Relaxed surfaces of BiNaMo2O8 (I-4)

Miller indices refer to the conventional cell with roughly a = 5.3 Å, c = 11.5 Å. A slab's termination, or an adsorbate's site, needn't be the most stable one. Unless it was free, the lattice is the bulk crystal's, which may come from another functional.

A (112) slab (4 Bi, 8 Mo, 4 Na and 32 O atoms), relaxed in r2SCAN+rVV10 with the first 22 atoms held:
48
Lattice="6.7789 0 0 0 7.3993 0 0 0 27.6157" pbc="T T F"
O 4.139 2.23 11.47
O 6.357 4.02 11.543
O 3.79 5.169 12.007
Bi 4.76 0 12.256
Mo 1.37 1.85 12.256
Mo 4.76 3.7 12.256
Na 1.37 5.55 12.256
O 2.378 0.41 12.522
O 6.534 1.522 12.923
O 2.02 3.289 13.071
O 6.087 5.877 13.61
O 4.753 3.379 14.005
O 4.338 0.32 14.643
O 2.12 5.93 14.57
O 1.771 1.469 15.107
Mo 2.741 0 15.356
Na 6.13 1.85 15.356
Bi 2.741 3.7 15.356
Mo 6.13 5.55 15.356
O 0.359 4.11 15.622
O 4.515 5.222 16.023
O 0.001 6.989 16.171
O 3.255 5.635 7.566
O 6.22 5.917 8.421
O 1.65 0.274 8.66
O 5.873 1.501 8.771
Mo 0.026 0.028 9.187
Na 3.485 1.711 9.243
Mo 3.398 5.502 9.241
Bi 6.69 3.792 9.29
O 4.468 4.035 9.511
O 1.792 5.023 9.904
O 4.069 6.999 9.989
O 1.314 2.22 10.522
O 6.743 7.11 10.961
O 4.035 2.164 16.652
O 2.702 7.061 17.102
O 0.154 2.089 17.632
O 2.285 4.123 17.713
O 6.486 5.167 18.144
Bi 0.561 0.067 18.306
Mo 4.118 1.765 18.408
Mo 0.692 3.694 18.416
Na 4.184 5.395 18.39
O 5.136 0.271 18.703
O 2.532 1.489 19.094
O 4.816 3.134 19.201
O 0.907 3.584 20.084

A (100) slab (4 Bi, 8 Mo, 4 Na and 32 O atoms), relaxed in r2SCAN+rVV10 with the first 16 atoms held:
48
Lattice="5.2321 0 0 0 11.3605 0 0 0 25.1991" pbc="T T F"
Bi 2.616 0 11.291
Mo 0 2.84 11.291
Mo 2.616 5.68 11.291
Na 0 8.52 11.291
O 1.25 1.851 12.078
O 3.881 6.629 12.104
O 4.446 3.83 12.541
O 1.803 4.731 12.557
O 0.813 10.412 12.642
O 3.402 9.51 12.658
O 3.967 0.949 13.095
O 1.366 7.531 13.121
Mo 0 0 13.908
Na 2.616 2.84 13.908
Bi 0 5.68 13.908
Mo 2.616 8.52 13.908
O 3.449 9.546 7.585
O 4.424 0.939 7.742
O 1.517 7.276 7.817
O 0.887 9.892 7.761
Mo 2.515 8.585 8.623
Na 2.783 2.464 8.729
Mo 0.099 11.169 8.685
Bi 0.061 5.973 8.8
O 3.891 7.474 9.34
O 1.455 0.773 9.415
O 0.755 3.806 10.001
O 3.377 4.735 10.017
O 1.926 9.347 10.121
O 4.411 10.505 10.09
O 3.981 1.853 10.527
O 1.227 6.59 10.479
O 1.389 0.91 14.72
O 3.867 7.533 14.672
O 0.69 3.667 15.078
O 3.437 4.825 15.109
O 1.861 9.486 15.198
O 4.471 10.416 15.183
O 1.161 6.453 15.784
O 3.958 1.794 15.859
Bi 2.555 0.293 16.399
Mo 2.517 5.489 16.514
Na 5.065 8.144 16.471
Mo 0.101 2.905 16.576
O 1.1 1.596 17.382
O 1.729 4.212 17.438
O 3.424 6.619 17.457
O 4.399 3.866 17.614

A (114) slab (5 Bi, 10 Mo, 5 Na and 40 O atoms), relaxed in r2SCAN+rVV10 with the first 28 atoms held:
60
Lattice="7.3993 0 0 3.6997 9.3282 0 0 0 28.2667" pbc="T T F"
O 7.72 5.806 11.845
O 6.989 1.125 11.91
O 2.23 2.627 11.893
O 5.222 7.195 11.916
O 4.11 0.605 12.309
O 3.379 5.202 12.309
Mo 3.7 3.459 12.451
Bi 7.399 3.459 12.451
Mo 5.55 6.656 13.577
Na 9.249 6.656 13.577
O 5.877 4.911 13.669
O 1.469 0.2 13.756
O 4.02 2.871 14.098
O 9.63 9.021 14.146
O 8.921 4.26 14.169
O 6.989 7.518 14.162
O 7.079 2.268 14.561
O 4.11 6.998 14.561
Bi 3.7 0.524 14.704
Mo 7.399 0.524 14.704
Mo 1.85 3.721 15.83
Na 5.55 3.721 15.83
O 2.178 1.977 15.922
O 8.869 6.594 16.009
O 5.222 1.326 16.421
O 3.289 4.583 16.415
O 5.93 6.086 16.399
O 4.02 9.265 16.351
O 1.402 3.476 7.574
Mo 1.755 3.165 9.201
Na 5.533 3.196 9.225
O 8.87 6.005 9.247
O 2.027 1.472 9.308
O 5.86 5.661 9.511
O 5.396 0.829 9.687
O 3.345 4.05 9.726
O 7.646 3.565 10.171
Bi 3.588 6.179 10.189
Mo 7.375 6.368 10.176
O 7.192 8.079 10.194
Mo 5.57 0.243 11.287
Na 1.981 0.257 11.282
O 9.771 7.847 11.35
O 5.182 3.155 11.55
Bi 3.547 6.941 16.823
O 7.813 4.038 16.902
Mo 7.363 6.882 17.013
O 6.937 8.594 17.023
Mo 5.672 0.812 18.066
Na 2.066 0.96 18.104
O 9.569 8.383 18.145
O 5.384 3.728 18.205
O 7.554 6.227 18.634
O 7.203 1.648 18.66
O 2.274 3.231 18.805
O 3.554 5.817 18.943
Bi 7.466 3.817 19.035
O 4.346 1.226 19.086
Mo 3.858 4.096 19.154
O 4.285 3.907 20.781

A (123) slab (6 Bi, 12 Mo, 6 Na and 48 O atoms), relaxed in r2SCAN+rVV10 with the first 28 atoms held:
72
Lattice="6.7789 0 0 -2.0191 11.5238 0 0 0 26.7735" pbc="T T F"
O 1.691 4.717 11.264
O 5.726 0.857 11.391
O -0.876 5.949 11.401
O 3.103 2.035 11.478
Bi 0.721 2.502 11.623
O 1.442 10.638 11.724
O 4.154 8.001 11.9
Mo 4.111 0.72 12.121
Mo -1.298 10.462 12.619
O 5.488 3.174 12.838
O 1.342 0.565 12.981
Na 2.092 8.681 13.116
O -0.328 9.114 13.254
O 3.706 5.254 13.382
O 3.884 10.346 13.392
O 1.084 6.433 13.469
Bi 5.481 6.899 13.614
O 1.442 3.512 13.714
O 4.154 0.874 13.891
Mo 2.092 5.118 14.112
Mo 5.481 3.336 14.609
O 3.469 7.571 14.829
O -0.677 4.963 14.971
Na 2.092 1.554 15.107
O -0.328 1.988 15.245
O 3.884 3.219 15.382
O 1.687 9.651 15.372
O -0.935 10.83 15.459
O 2.533 1.36 6.982
O 0.851 3.652 7.403
O 4.946 4.791 7.496
O 5.304 1.979 7.827
Bi 2.678 5.088 7.84
Mo 6.022 3.529 8.162
Mo 2.744 1.633 8.631
O 0.751 5.92 8.928
O 3.141 3.431 9.035
Na 6.02 0.037 9.196
O 3.698 0.24 9.269
O 1.156 1.382 9.38
O -1.097 7.992 9.408
O 3.125 9.222 9.444
O 3.403 6.304 9.595
O -0.634 3.63 9.946
Bi 0.804 9.647 9.87
Mo 4.102 7.892 10.131
Mo 0.729 6.085 10.691
O -1.222 10.287 10.806
O 1.339 7.775 11.019
Na 4.118 4.269 11.206
O -0.662 7.887 15.633
Bi 3.417 11.197 15.832
O 2.127 5.234 15.855
Mo 0.052 9.489 16.102
Mo 3.383 7.715 16.627
O 3.583 0.362 16.908
Na -0.062 6.073 16.978
O 3.93 9.373 17.13
O 1.719 2.7 17.213
O 1.782 7.496 17.23
O 5.806 3.776 17.329
O 4.37 6.46 17.396
Bi 3.582 4.004 17.551
O 6.256 0.795 17.729
O 0.019 9.601 17.813
Mo 0.114 2.454 17.997
Mo 3.519 0.63 18.719
O 4.063 2.369 18.931
Na 4.872 10.531 19.064
O 1.898 0.482 19.294
O 0.291 2.815 19.633
O 2.521 11.073 19.582
